Relaxed structures from a DFT study of an adlayer of CO on Si-terminated PtSi(011) (axes b < a < c)

They can include metastable forms and reference structures, such as a clean host or a free molecule. Learned potentials proposed many of the starting structures, and made any amorphous part.

A slab (C17O17Pt48Si48), relaxed in rev-vdW-DF2 with the first 48 atoms held:
130
Lattice="13.2958 0 0 -5.9615 11.8844 0 0 0 25" pbc="T T F"
Si 6.135 1.099 6
Si 12.101 1.52 6
Si 1.321 4.07 6
Si 7.286 4.491 6
Si -3.494 7.041 6
Si 2.472 7.462 6
Si 4.988 10.012 6
Si -2.342 10.433 6
Pt 3.877 0.831 6.859
Pt 8.06 2.352 6.859
Pt -0.938 3.802 6.859
Pt 3.245 5.323 6.859
Pt 7.544 6.773 6.859
Pt -1.569 8.294 6.859
Pt 2.729 9.744 6.859
Pt 6.912 11.265 6.859
Pt 10.164 0.376 7.21
Pt 1.167 1.826 7.21
Pt 5.35 3.347 7.21
Pt 9.648 4.797 7.21
Pt 0.535 6.318 7.21
Pt 4.834 7.768 7.21
Pt -4.279 9.289 7.21
Pt 0.019 10.739 7.21
Si 7.906 0.108 8.069
Si 10.422 2.658 8.069
Si 3.091 3.079 8.069
Si 5.607 5.629 8.069
Si -1.723 6.051 8.069
Si 0.793 8.601 8.069
Si 6.758 9.022 8.069
Si -4.021 11.572 8.069
Si 4.608 0.151 9.099
Si 7.124 2.701 9.099
Si -0.206 3.122 9.099
Si 2.31 5.672 9.099
Si 8.275 6.093 9.099
Si -2.505 8.643 9.099
Si 3.461 9.065 9.099
Si 5.977 11.615 9.099
Pt 0.567 0.984 9.958
Pt 4.866 2.433 9.958
Pt 9.049 3.955 9.958
Pt 0.051 5.405 9.958
Pt 4.234 6.926 9.958
Pt 8.533 8.376 9.958
Pt -0.58 9.897 9.958
Pt 3.719 11.347 9.958
Pt 6.964 0.462 10.251
Pt 11.145 1.99 10.31
Pt 2.165 3.414 10.289
Pt 6.356 4.968 10.277
Pt -2.656 6.398 10.298
Pt 1.511 7.933 10.29
Pt 5.843 9.354 10.303
Pt -3.277 10.907 10.274
Si 2.938 1.266 11.226
Si 8.851 1.714 11.183
Si 4.085 4.667 11.225
Si 6.643 7.206 11.24
Si -0.778 7.685 11.202
Si 1.768 10.203 11.242
Si 7.749 10.619 11.25
Si -1.873 4.25 11.255
Si 4.389 10.5 12.149
Si -0.503 1.249 12.184
Si 5.554 1.747 12.204
Si 8.073 4.314 12.197
Si 0.742 4.56 12.156
Si 3.234 7.125 12.157
Si 9.282 7.64 12.225
Si -1.544 10.26 12.2
Pt 5.832 4.022 12.946
Pt 0.808 6.949 12.949
Pt -3.791 9.939 12.929
Pt 0.37 11.497 12.925
Pt 10.383 0.986 12.996
Pt 1.581 2.318 12.992
Pt 10.034 5.469 13.005
Pt 5.301 8.247 13.015
Pt 2.825 5.05 13.404
Pt 2.715 9.201 13.37
Pt 6.452 11.013 13.392
Pt 7.863 2.058 13.527
Pt -0.945 3.34 13.544
Pt 3.697 0.619 13.605
Pt 7.419 6.553 13.63
Pt -1.669 8.105 13.585
Si 9.949 3.258 14.019
Si -1.036 5.768 14.046
Si 1.334 0.026 14.134
Si 3.943 3.02 14.146
Si 7.598 8.979 14.129
Si 0.404 9.363 14.099
Si 2.517 11.58 14.1
Si 5.042 5.989 14.15
C 3.412 8.593 15.14
C 2.087 5.418 15.196
C 5.647 11.414 15.169
C -0.234 2.77 15.277
C 4.243 0.194 15.43
C 7.246 2.347 15.355
C 8.01 6.122 15.435
C -2.255 8.448 15.414
C 10.044 3.294 15.867
C 4.279 3.658 15.939
C 4.923 5.203 15.937
C -1.148 5.73 15.9
C 7.955 9.593 15.917
C 0.846 9.871 15.905
C 1.935 11.125 15.904
C -4.78 11.159 15.932
O 3.651 8.39 16.246
O 1.833 5.635 16.297
O 5.385 11.676 16.257
O 6.953 2.54 16.446
O 0.064 2.611 16.377
O 8.417 5.853 16.472
O -2.551 8.649 16.501
O -1.359 11.84 16.489
O 4.12 3.118 17
O 10.134 3.278 17.015
O -1.156 5.599 17.045
O 5.297 5.662 16.981
O 7.886 9.007 16.966
O 0.469 9.434 16.961
O 2.241 11.629 16.951
O -4.498 11.657 16.988
C 5.418 9.377 18.779
O 5.688 8.874 19.757

A slab (C17O17Pt48Si48), relaxed in rev-vdW-DF2 with the first 48 atoms held:
130
Lattice="13.2958 0 0 -5.9615 11.8844 0 0 0 25" pbc="T T F"
Si 6.135 1.099 6
Si 12.101 1.52 6
Si 1.321 4.07 6
Si 7.286 4.491 6
Si -3.494 7.041 6
Si 2.472 7.462 6
Si 4.988 10.012 6
Si -2.342 10.433 6
Pt 3.877 0.831 6.859
Pt 8.06 2.352 6.859
Pt -0.938 3.802 6.859
Pt 3.245 5.323 6.859
Pt 7.544 6.773 6.859
Pt -1.569 8.294 6.859
Pt 2.729 9.744 6.859
Pt 6.912 11.265 6.859
Pt 10.164 0.376 7.21
Pt 1.167 1.826 7.21
Pt 5.35 3.347 7.21
Pt 9.648 4.797 7.21
Pt 0.535 6.318 7.21
Pt 4.834 7.768 7.21
Pt -4.279 9.289 7.21
Pt 0.019 10.739 7.21
Si 7.906 0.108 8.069
Si 10.422 2.658 8.069
Si 3.091 3.079 8.069
Si 5.607 5.629 8.069
Si -1.723 6.051 8.069
Si 0.793 8.601 8.069
Si 6.758 9.022 8.069
Si -4.021 11.572 8.069
Si 4.608 0.151 9.099
Si 7.124 2.701 9.099
Si -0.206 3.122 9.099
Si 2.31 5.672 9.099
Si 8.275 6.093 9.099
Si -2.505 8.643 9.099
Si 3.461 9.065 9.099
Si 5.977 11.615 9.099
Pt 0.567 0.984 9.958
Pt 4.866 2.433 9.958
Pt 9.049 3.955 9.958
Pt 0.051 5.405 9.958
Pt 4.234 6.926 9.958
Pt 8.533 8.376 9.958
Pt -0.58 9.897 9.958
Pt 3.719 11.347 9.958
Pt 11.146 1.957 10.244
Pt 6.974 0.46 10.319
Pt 2.156 3.436 10.315
Pt 6.34 4.968 10.302
Pt 1.505 7.913 10.261
Pt -3.295 10.881 10.283
Pt -2.649 6.429 10.351
Pt 5.861 9.392 10.377
Si 2.902 1.279 11.092
Si -1.901 4.244 11.075
Si 1.794 10.18 11.115
Si 6.597 7.241 11.192
Si 8.88 1.697 11.253
Si 4.066 4.682 11.259
Si -0.753 7.696 11.296
Si 7.744 10.653 11.335
Si -0.445 1.231 12.209
Si 5.532 1.525 12.162
Si 8.026 4.061 12.206
Si 0.738 4.535 12.162
Si 3.282 7.13 12.224
Si 9.204 7.461 12.185
Si 4.482 10.434 12.202
Si -1.534 10.087 12.253
Pt 10.472 0.86 12.877
Pt 5.655 3.777 12.909
Pt 0.883 6.786 12.868
Pt -3.919 9.702 12.876
Pt 1.583 2.45 12.995
Pt 10.074 5.327 12.993
Pt 0.492 11.349 12.974
Pt 5.409 8.325 13.125
Pt 3.616 0.322 13.177
Pt -1.177 3.352 13.202
Pt 2.579 9.228 13.211
Pt 7.342 6.13 13.261
Pt 3.074 5 13.649
Pt 7.926 1.994 13.709
Pt 6.725 11.149 13.718
Pt -1.534 8.142 13.797
Si 3.806 2.603 14.047
Si -1.008 5.717 13.973
Si 2.708 11.529 14.055
Si 7.662 8.969 14.378
Si 9.611 3.563 14.502
Si 4.785 6.505 14.462
Si 1.203 0.821 14.675
Si 0.193 9.775 14.711
C 6.175 5.323 14.942
C 8.063 7.199 14.979
C -3.196 11.641 15.042
C 11.263 2.776 15.072
C 1.695 8.618 15.053
C 7.01 1.947 15.402
C 2.274 4.994 15.404
C 5.768 11.257 15.401
C -2.185 8.148 15.597
C -1.055 5.409 15.804
C 3.29 2.179 15.867
O 6.526 4.706 15.919
C 2.159 11.04 15.855
O 8.5 6.715 15.981
O 2.023 7.908 15.975
O -2.818 10.974 15.976
O 11.675 2.24 16.071
C 4.339 7.215 16.21
C 7.982 9.524 16.241
C 9.002 4.161 16.275
C 0.694 1.33 16.43
O 6.49 1.814 16.418
C -0.419 10.335 16.422
O 5.296 11.224 16.448
O 1.859 4.929 16.473
O -2.48 8.124 16.708
O -0.996 5.223 16.942
O 3.591 2.214 16.994
O 2.461 11.057 16.986
O 4.628 7.489 17.288
O 9.196 4.128 17.406
O 7.864 9.573 17.38
O 0.774 1.346 17.579
O -0.368 10.479 17.561
